Relaxed crystal structures

Co3NiSn2 (P4/mmm), relaxed in r2SCAN:
{"group": "P4/mmm", "cell": {"a": 3.08, "c": 8.717}, "sites": [["Co", "1a", 0, 0, 0], ["Co", "2g", 0, 0, 0.3564], ["Ni", "1d", 0.5, 0.5, 0.5], ["Sn", "2h", 0.5, 0.5, 0.182]]}

Co3NiSn2 (P-3m1), relaxed in r2SCAN:
{"group": "P-3m1", "cell": {"a": 4.235, "c": 5.372}, "sites": [["Ni", "1a", 0, 0, 0], ["Co", "1b", 0, 0, 0.5], ["Co", "2d", "1/3", "2/3", 0.6692], ["Sn", "2d", "1/3", "2/3", 0.1946]]}

Co3NiSn2 (P-3), relaxed in r2SCAN:
{"group": "P-3", "cell": {"a": 4.317, "c": 28.828}, "sites": [["Ni", "1a", 0, 0, 0], ["Ni", "2d", "1/3", "2/3", 0.128], ["Ni", "2d", "2/3", "1/3", 0.2534], ["Sn", "2d", "1/3", "2/3", 0.0324], ["Sn", "2c", 0, 0, 0.0948], ["Sn", "2d", "2/3", "1/3", 0.1593], ["Sn", "2d", "1/3", "2/3", 0.2224], ["Sn", "2c", 0, 0, 0.2849], ["Co", "6g", 0.664, 0.0036, 0.3607], ["Co", "6g", 0.3331, -0.0007, 0.4295], ["Co", "1b", 0, 0, 0.5], ["Co", "2d", "1/3", "2/3", 0.5003]]}

Co3NiSn2 (P3), relaxed in r2SCAN:
{"group": "P3", "cell": {"a": 4.335, "c": 28.344}, "sites": [["Ni", "1a", 0, 0, 0], ["Ni", "1b", "1/3", "2/3", 0.1274], ["Ni", "1c", "2/3", "1/3", 0.2559], ["Ni", "1a", 0, 0, 0.3832], ["Ni", "1b", "1/3", "2/3", 0.5095], ["Sn", "1c", "2/3", "1/3", 0.9657], ["Sn", "1b", "1/3", "2/3", 0.0308], ["Sn", "1a", 0, 0, 0.0947], ["Sn", "1c", "2/3", "1/3", 0.1598], ["Sn", "1b", "1/3", "2/3", 0.2234], ["Sn", "1a", 0, 0, 0.2884], ["Sn", "1c", "2/3", "1/3", 0.3524], ["Sn", "1b", "1/3", "2/3", 0.4169], ["Sn", "1a", 0, 0, 0.4881], ["Sn", "1a", 0, 0, 0.8964], ["Co", "1c", "2/3", "1/3", 0.5218], ["Co", "3d", 0.3245, -0.0108, 0.5857], ["Co", "3d", 0.6659, 0.0015, 0.6558], ["Co", "1a", 0, 0, 0.7257], ["Co", "1b", "1/3", "2/3", 0.7281], ["Co", "1c", "2/3", "1/3", 0.7279], ["Co", "3d", 0.3308, 0.0052, 0.7975], ["Co", "1b", "1/3", "2/3", 0.8627], ["Co", "1c", "2/3", "1/3", 0.8693]]}

Co3NiSn2 (P-3), relaxed in r2SCAN:
{"group": "P-3", "cell": {"a": 4.329, "c": 62.807}, "sites": [["Ni", "1a", 0, 0, 0], ["Ni", "2d", "1/3", "2/3", 0.0581], ["Ni", "2d", "2/3", "1/3", 0.1163], ["Ni", "2c", 0, 0, 0.1746], ["Ni", "2d", "1/3", "2/3", 0.233], ["Ni", "2d", "2/3", "1/3", 0.2905], ["Sn", "2d", "1/3", "2/3", 0.0147], ["Sn", "2c", 0, 0, 0.0435], ["Sn", "2d", "2/3", "1/3", 0.0729], ["Sn", "2d", "1/3", "2/3", 0.1017], ["Sn", "2c", 0, 0, 0.1311], ["Sn", "2d", "2/3", "1/3", 0.1599], ["Sn", "2d", "1/3", "2/3", 0.1894], ["Sn", "2c", 0, 0, 0.2181], ["Sn", "2d", "2/3", "1/3", 0.2475], ["Sn", "2d", "1/3", "2/3", 0.2764], ["Sn", "2c", 0, 0, 0.3049], ["Co", "6g", 0.6637, 0.0036, 0.3396], ["Co", "6g", 0.3328, -0.0008, 0.3711], ["Co", "2c", 0, 0, 0.4035], ["Co", "2d", "1/3", "2/3", 0.4035], ["Co", "2d", "2/3", "1/3", 0.4034], ["Co", "6g", 0.6668, 0.0001, 0.4356], ["Co", "6g", 0.3332, -0.0002, 0.4678], ["Co", "1b", 0, 0, 0.5], ["Co", "2d", "1/3", "2/3", 0.5]]}

Co3NiSn2 (P-3), relaxed in r2SCAN:
{"group": "P-3", "cell": {"a": 4.195, "c": 30.043}, "sites": [["Ni", "1a", 0, 0, 0], ["Ni", "2c", 0, 0, 0.0807], ["Ni", "2c", 0, 0, 0.162], ["Co", "2c", 0, 0, 0.2431], ["Co", "2c", 0, 0, 0.3215], ["Sn", "2d", "1/3", "2/3", 0.0402], ["Sn", "2d", "2/3", "1/3", 0.1202], ["Sn", "2d", "1/3", "2/3", 0.1991], ["Sn", "2d", "2/3", "1/3", 0.2761], ["Sn", "2d", "1/3", "2/3", 0.3541], ["Co", "2d", "2/3", "1/3", 0.364], ["Co", "6g", 0.3328, 0.0011, 0.4322], ["Co", "1b", 0, 0, 0.5], ["Co", "2d", "1/3", "2/3", 0.502]]}

Co3NiSn2 (P21/m), relaxed in r2SCAN:
{"group": "P2_1/m", "cell": {"a": 5.315, "b": 4.081, "c": 7.68, "beta": 92.03}, "sites": [["Ni", "2e", 0.0422, 0.25, 0.7415], ["Co", "2e", 0.5343, 0.25, 0.7434], ["Co", "2e", 0.1883, 0.25, 0.0765], ["Co", "2e", 0.6632, 0.25, 0.425], ["Sn", "2e", 0.7045, 0.25, 0.0953], ["Sn", "2e", 0.1817, 0.25, 0.4058]]}

Co3NiSn2 (P21/m), relaxed in r2SCAN:
{"group": "P2_1/m", "cell": {"a": 5.128, "b": 4.076, "c": 33.189, "beta": 94.55}, "sites": [["Co", "2e", 0.0146, 0.25, 0.2809], ["Co", "2e", 0.0944, 0.25, 0.4263], ["Co", "2e", 0.1514, 0.25, 0.5532], ["Co", "2e", 0.306, 0.25, 0.3595], ["Co", "2e", 0.3693, 0.25, 0.49], ["Co", "2e", 0.442, 0.25, 0.6149], ["Co", "2e", 0.5147, 0.25, 0.2824], ["Co", "2e", 0.5813, 0.25, 0.4267], ["Co", "2e", 0.6526, 0.25, 0.5528], ["Co", "2e", 0.7374, 0.25, 0.2046], ["Co", "2e", 0.8707, 0.25, 0.49], ["Co", "2e", 0.925, 0.25, 0.6149], ["Ni", "2e", 0.1346, 0.25, 0.9857], ["Ni", "2e", 0.3171, 0.25, 0.9099], ["Ni", "2e", 0.5623, 0.25, 0.8269], ["Ni", "2e", 0.8149, 0.25, 0.9021], ["Sn", "2e", 0.0704, 0.25, 0.8381], ["Sn", "2e", 0.2446, 0.25, 0.2139], ["Sn", "2e", 0.261, 0.25, 0.7476], ["Sn", "2e", 0.4704, 0.25, 0.1241], ["Sn", "2e", 0.6309, 0.25, 0.9733], ["Sn", "2e", 0.7247, 0.25, 0.6914], ["Sn", "2e", 0.8014, 0.25, 0.3503], ["Sn", "2e", 0.9382, 0.25, 0.0648]]}
